Relaxed structures: R-3m La2GeI2(0001) on F-43m GaSb(111)B

4 cells of La2GeI2(0001) on 4 of GaSb(111)B, with [11-20] along [10-1]; the film is strained by −3.5% and −3.5% in the plane and +3.2% along its normal. The learned potential PET-MAD placed the film on the substrate, for up to three pairs of terminations. DFT then relaxed up to 6 Å on each side of the interface, with the rest of the substrate held and the rest of the film rigid, and the same atoms of each slab alone.

The interface (28 Ga, 12 Ge, 24 I, 24 La and 28 Sb atoms), relaxed in r2SCAN+rVV10:
116
Lattice="8.6404 0 0 4.3202 7.4828 0 0 0 71.68" pbc="T T F"
Sb 6.478 1.235 7.015
Ga 4.654 0.198 8.916
Ga 8.288 0.194 8.923
Ga 6.475 3.336 8.915
Ga 10.794 3.743 9.463
Sb 2.151 1.15 9.666
Sb 4.403 5.038 9.666
Sb 8.547 5.038 9.664
Sb 6.47 1.244 10.488
Ga 2.161 1.214 12.428
Ga 4.349 5.005 12.431
Ga 8.612 5.005 12.429
Ga 6.483 1.248 13.008
Sb 4.32 2.494 13.444
Sb 8.64 2.494 13.444
Sb 6.48 6.236 13.444
Sb 10.801 6.236 13.444
Ga 4.32 2.494 16.089
Ga 8.64 2.494 16.089
Ga 6.48 6.236 16.089
Ga 10.801 6.236 16.089
Sb 0 0 16.971
Sb 4.32 0 16.971
Sb 2.16 3.741 16.971
Sb 6.48 3.741 16.971
Ga 0 0 19.617
Ga 4.32 0 19.617
Ga 2.16 3.741 19.617
Ga 6.48 3.741 19.617
Sb 2.16 1.247 20.499
Sb 6.48 1.247 20.499
Sb 4.32 4.989 20.499
Sb 8.64 4.989 20.499
Ga 2.16 1.247 23.144
Ga 6.48 1.247 23.144
Ga 4.32 4.989 23.144
Ga 8.64 4.989 23.144
Sb 4.32 2.494 24.026
Sb 8.64 2.494 24.026
Sb 6.48 6.236 24.026
Sb 10.801 6.236 24.026
Ga 4.336 2.505 26.668
Ga 8.623 2.512 26.667
Ga 6.484 6.216 26.666
Ga 10.807 6.242 26.7
Sb 6.478 3.744 27.523
Sb 0.041 0.027 27.552
Sb 4.292 0.019 27.559
Sb 2.161 3.712 27.559
Ga 6.472 3.744 30.133
Ga 10.8 4.359 30.128
Ga 9.172 7.184 30.127
Ga 12.428 7.184 30.112
Sb 6.492 1.348 31.316
Sb 8.548 4.942 31.312
Sb 4.406 4.961 31.314
I 4.307 2.518 34.612
I 8.634 2.518 34.623
I 6.471 6.267 34.621
I 10.793 6.262 34.622
La 6.463 3.764 36.748
La 4.307 0.022 36.751
La 8.622 0.022 36.753
La 10.785 3.767 36.752
Ge 2.152 1.274 38.481
Ge 6.471 1.275 38.482
Ge 4.312 5.014 38.482
Ge 8.63 5.015 38.481
La 4.317 2.525 40.212
La 8.637 2.525 40.212
La 6.477 6.266 40.212
La 10.797 6.266 40.212
I 4.317 0.031 42.35
I 8.637 0.031 42.35
I 6.477 3.772 42.35
I 10.797 3.772 42.35
I 2.157 1.278 45.782
I 6.478 1.278 45.782
I 4.317 5.019 45.782
I 8.638 5.019 45.782
La 4.317 2.525 47.92
La 8.637 2.525 47.92
La 6.477 6.266 47.92
La 10.797 6.266 47.92
Ge 4.318 0.033 49.648
Ge 8.638 0.033 49.648
Ge 6.478 3.775 49.648
Ge 10.798 3.775 49.648
La 2.157 1.278 51.374
La 6.477 1.278 51.374
La 4.317 5.019 51.374
La 8.637 5.019 51.374
I 4.317 2.525 53.512
I 8.637 2.525 53.512
I 6.477 6.267 53.512
I 10.797 6.267 53.512
I 4.317 0.031 56.944
I 8.638 0.031 56.944
I 6.478 3.772 56.944
I 10.798 3.772 56.944
La 2.157 1.278 59.082
La 6.477 1.278 59.082
La 4.317 5.019 59.082
La 8.637 5.019 59.082
Ge 4.315 2.527 60.82
Ge 8.635 2.527 60.82
Ge 6.475 6.269 60.82
Ge 10.795 6.269 60.82
La 4.315 0.028 62.539
La 8.636 0.028 62.539
La 6.476 3.769 62.539
La 10.796 3.769 62.539
I 2.156 1.272 64.681
I 6.476 1.272 64.681
I 4.316 5.013 64.681
I 8.636 5.013 64.681

The strained slab of R-3m La2GeI2(0001) alone (12 Ge, 24 I and 24 La atoms), relaxed in r2SCAN+rVV10:
60
Lattice="8.6404 0 0 4.3202 7.4828 0 0 0 43.2" pbc="T T F"
I 4.301 2.52 6.568
I 8.621 2.52 6.568
I 6.461 6.261 6.568
I 10.781 6.261 6.568
La 4.295 0.022 8.703
La 8.615 0.022 8.703
La 6.455 3.764 8.703
La 10.775 3.764 8.703
Ge 2.14 1.272 10.436
Ge 6.461 1.272 10.436
Ge 4.3 5.013 10.436
Ge 8.621 5.013 10.436
La 4.305 2.522 12.165
La 8.626 2.522 12.165
La 6.465 6.263 12.165
La 10.786 6.263 12.165
I 4.306 0.028 14.303
I 8.626 0.028 14.303
I 6.466 3.769 14.303
I 10.786 3.769 14.303
I 2.146 1.275 17.735
I 6.466 1.275 17.735
I 4.306 5.016 17.735
I 8.626 5.016 17.735
La 4.305 2.522 19.872
La 8.626 2.522 19.872
La 6.465 6.263 19.872
La 10.786 6.263 19.872
Ge 4.306 0.03 21.601
Ge 8.627 0.03 21.601
Ge 6.466 3.772 21.601
Ge 10.787 3.772 21.601
La 2.145 1.274 23.326
La 6.465 1.274 23.326
La 4.305 5.016 23.326
La 8.626 5.016 23.326
I 4.306 2.522 25.465
I 8.626 2.522 25.465
I 6.466 6.263 25.465
I 10.786 6.263 25.465
I 4.306 0.028 28.896
I 8.626 0.028 28.896
I 6.466 3.769 28.896
I 10.786 3.769 28.896
La 2.145 1.274 31.034
La 6.465 1.274 31.034
La 4.305 5.016 31.034
La 8.626 5.016 31.034
Ge 4.303 2.524 32.773
Ge 8.624 2.524 32.773
Ge 6.464 6.265 32.773
Ge 10.784 6.265 32.773
La 4.304 0.025 34.492
La 8.624 0.025 34.492
La 6.464 3.766 34.492
La 10.784 3.766 34.492
I 2.144 1.268 36.633
I 6.465 1.268 36.633
I 4.304 5.01 36.633
I 8.625 5.01 36.633
